Relaxed surfaces of Zr3WN6 (Cmc21)

Miller indices refer to the conventional cell with roughly a = 8.7 Å, b = 11.0 Å, c = 5.4 Å. A slab's termination, or an adsorbate's site, needn't be the most stable one. Unless it was free, the lattice is the bulk crystal's, which may come from another functional.

A (110) slab (24 N, 4 W and 12 Zr atoms), relaxed in r2SCAN:
40
Lattice="5.3206 0 0 0 6.9528 0 0 0 27.9284" pbc="T T F"
N 1.358 2.739 7.611
N 1.351 5.914 7.801
Zr 2.195 0.823 8.08
W 2.109 4.303 8.341
N 3.93 4.289 8.59
N 3.87 0.776 9.218
Zr 5.052 2.583 9.223
N 1.163 0.976 9.784
Zr 0.034 6.106 9.918
N 1.264 4.16 10.02
N 3.992 2.838 11.096
Zr 2.702 0.812 11.264
N 3.878 5.949 11.506
N 1.208 6.206 11.807
Zr 2.393 4.482 11.886
N 1.489 2.482 12.515
W 4.922 2.557 12.65
N 3.994 1.094 13.274
Zr 5.064 6.13 13.288
N 4.227 3.933 13.693
N 1.567 4.664 14.236
Zr 2.404 2.467 14.64
N 1.334 0.55 14.655
W 2.262 6.04 15.278
N 4.15 6.115 15.413
Zr 5.053 4.115 16.042
N 3.869 2.391 16.122
N 1.218 2.648 16.423
Zr 0.042 0.833 16.664
N 1.332 5.759 16.832
N 3.924 4.438 17.909
Zr 2.695 2.491 18.011
N 3.823 0.669 18.144
N 1.209 0.868 18.71
Zr 2.392 6.014 18.705
N 1.27 4.308 19.339
W 4.77 4.294 19.588
Zr 4.855 0.821 19.848
N 4.011 2.683 20.127
N 4.018 5.858 20.318
